Relaxed structures: LiAgIn2S4

In LiAgIn2S4, a fraction x of the S atoms was replaced by Se. Every composition used one cell of 8 atoms with 4 of these sites, and the atoms and the lattice relaxed.

LiAgIn2S4 (I-4), relaxed in HSE12s (our DFT code):
{"group": "I-4", "cell": {"a": 5.818, "c": 11.234}, "sites": [["Ag", "2d", 0, 0.5, 0.75], ["In", "2b", 0, 0, 0.5], ["In", "2c", 0, 0.5, 0.25], ["Li", "2a", 0, 0, 0], ["S", "8g", 0.2408, 0.7422, 0.1204]]}

LiAgIn2S4 (I-4), relaxed in AM05 (SIESTA):
{"group": "I-4", "cell": {"a": 5.796, "c": 11.321}, "sites": [["Ag", "2d", 0, 0.5, 0.75], ["In", "2b", 0, 0, 0.5], ["In", "2c", 0, 0.5, 0.25], ["Li", "2a", 0, 0, 0], ["S", "8g", 0.2443, 0.7504, 0.1221]]}

LiAgIn2SeS3 (P1), relaxed in PBEsol (our DFT code):
8
Lattice="-2.9071 2.8773 5.66 2.9368 -2.8787 5.676 2.9169 2.8885 -5.6608" pbc="T T T"
S 1.486 1.442 -1.385
Se 4.439 1.377 1.393
S 1.438 4.355 1.387
In 0.032 2.924 2.835
Ag 2.843 -0.042 2.937
S 1.45 1.511 4.302
Li -2.819 2.824 5.561
In -0.004 0.035 5.665

LiAgIn2SeS3 (P1), relaxed in r2SCAN (our DFT code):
8
Lattice="-2.9378 2.9235 5.6862 2.9702 -2.9116 5.6967 2.9395 2.9132 -5.6801" pbc="T T T"
S 1.528 1.442 -1.38
S 1.437 4.378 1.38
Ag 2.871 -0.052 2.949
In 0.032 2.963 2.853
S 1.443 1.542 4.325
Li -2.859 2.876 5.598
In -0.003 0.043 5.684
Se 1.545 -1.487 7.077

LiAgIn2SeS3 (P1), relaxed in HSE12s (our DFT code):
8
Lattice="-2.9414 2.929 5.6712 2.9753 -2.9212 5.6846 2.9431 2.9229 -5.6673" pbc="T T T"
S 1.545 1.438 -1.369
S 1.434 4.366 1.377
Ag 2.893 -0.038 2.926
In 0.032 2.97 2.853
S 1.421 1.543 4.32
Li -2.865 2.872 5.587
In -0.01 0.041 5.67
Se 1.557 -1.467 7.05

LiAgIn2Se2S2 (C2), relaxed in PBEsol (our DFT code):
{"group": "C2", "cell": {"a": 8.272, "b": 11.478, "c": 5.781, "beta": 133.93}, "sites": [["Ag", "2b", 0, 0.2334, 0.5], ["In", "2a", 0, 0.5006, 0], ["In", "2b", 0, 0.7498, 0.5], ["Li", "2a", 0, 0.0175, 0], ["S", "4c", 0.2404, 0.6216, 0.496], ["Se", "4c", 0.2431, 0.8778, 0.01]]}

LiAgIn2Se2S2 (C2), relaxed in r2SCAN (our DFT code):
{"group": "C2", "cell": {"a": 8.389, "b": 11.522, "c": 5.862, "beta": 134.26}, "sites": [["Ag", "2b", 0, 0.2336, 0.5], ["In", "2a", 0, 0.5014, 0], ["In", "2b", 0, 0.7492, 0.5], ["Li", "2a", 0, 0.0154, 0], ["S", "4c", 0.2369, 0.6213, 0.4947], ["Se", "4c", 0.2425, 0.8789, 0.0025]]}

LiAgIn2Se2S2 (C2), relaxed in HSE12s (our DFT code):
{"group": "C2", "cell": {"a": 8.404, "b": 11.496, "c": 5.881, "beta": 134.31}, "sites": [["Ag", "2b", 0, 0.2363, 0.5], ["In", "2a", 0, 0.5015, 0], ["In", "2b", 0, 0.7479, 0.5], ["Li", "2a", 0, 0.0149, 0], ["S", "4c", 0.2341, 0.6206, 0.4922], ["Se", "4c", 0.241, 0.8791, 0.9964]]}

LiAgIn2Se2S2 (C2), relaxed in AM05 (SIESTA):
{"group": "C2", "cell": {"a": 8.349, "b": 11.582, "c": 5.823, "beta": 133.8}, "sites": [["Ag", "2b", 0, 0.2325, 0.5], ["In", "2a", 0, 0.501, 0], ["In", "2b", 0, 0.7503, 0.5], ["Li", "2a", 0, 0.017, 0], ["S", "4c", 0.2395, 0.6221, 0.4946], ["Se", "4c", 0.2444, 0.8775, 0.0105]]}

LiAgIn2Se3S (P1), relaxed in PBEsol (our DFT code):
8
Lattice="-2.9869 2.9622 5.8087 2.9901 -2.925 5.7911 2.9986 2.9367 -5.7894" pbc="T T T"
Se 1.491 1.437 -1.404
In 0.046 2.943 2.911
Ag 2.956 0.12 2.995
S 1.457 1.521 4.388
Li 2.947 2.87 5.708
In 0.037 0.036 5.797
Se 1.57 -1.508 7.202
Se -1.493 1.559 7.233

LiAgIn2Se3S (P1), relaxed in r2SCAN (our DFT code):
8
Lattice="-3.0281 3.0047 5.8344 3.0152 -2.9656 5.8077 3.0303 2.9677 -5.8143" pbc="T T T"
Se 1.535 1.444 -1.414
In 0.038 2.975 2.926
Ag 2.969 0.114 3
S 1.443 1.551 4.416
Li 2.968 2.917 5.738
In 0.03 0.037 5.813
Se 1.58 -1.499 7.219
Se -1.53 1.54 7.248

LiAgIn2Se3S (P1), relaxed in HSE12s (our DFT code):
8
Lattice="-3.0275 3.0122 5.8204 3.0224 -2.9717 5.7971 3.0315 2.9756 -5.7997" pbc="T T T"
Se 1.56 1.444 -1.396
Se 1.492 4.502 1.425
In 0.043 2.982 2.927
Ag 2.985 0.092 2.981
S 1.435 1.558 4.408
Li 2.965 2.931 5.731
In 0.036 0.047 5.8
Se 1.588 -1.472 7.204

LiAgIn2Se4 (I-4), relaxed in HSE12s (our DFT code):
{"group": "I-4", "cell": {"a": 6.09, "c": 11.756}, "sites": [["Ag", "2d", 0, 0.5, 0.75], ["In", "2b", 0, 0, 0.5], ["In", "2c", 0, 0.5, 0.25], ["Li", "2a", 0, 0, 0], ["Se", "8g", 0.2423, 0.7458, 0.1211]]}

LiAgIn2Se4 (I-4), relaxed in AM05 (SIESTA):
{"group": "I-4", "cell": {"a": 6.07, "c": 11.887}, "sites": [["Ag", "2d", 0, 0.5, 0.75], ["In", "2b", 0, 0, 0.5], ["In", "2c", 0, 0.5, 0.25], ["Li", "2a", 0, 0, 0], ["Se", "8g", 0.2453, 0.7529, 0.1226]]}
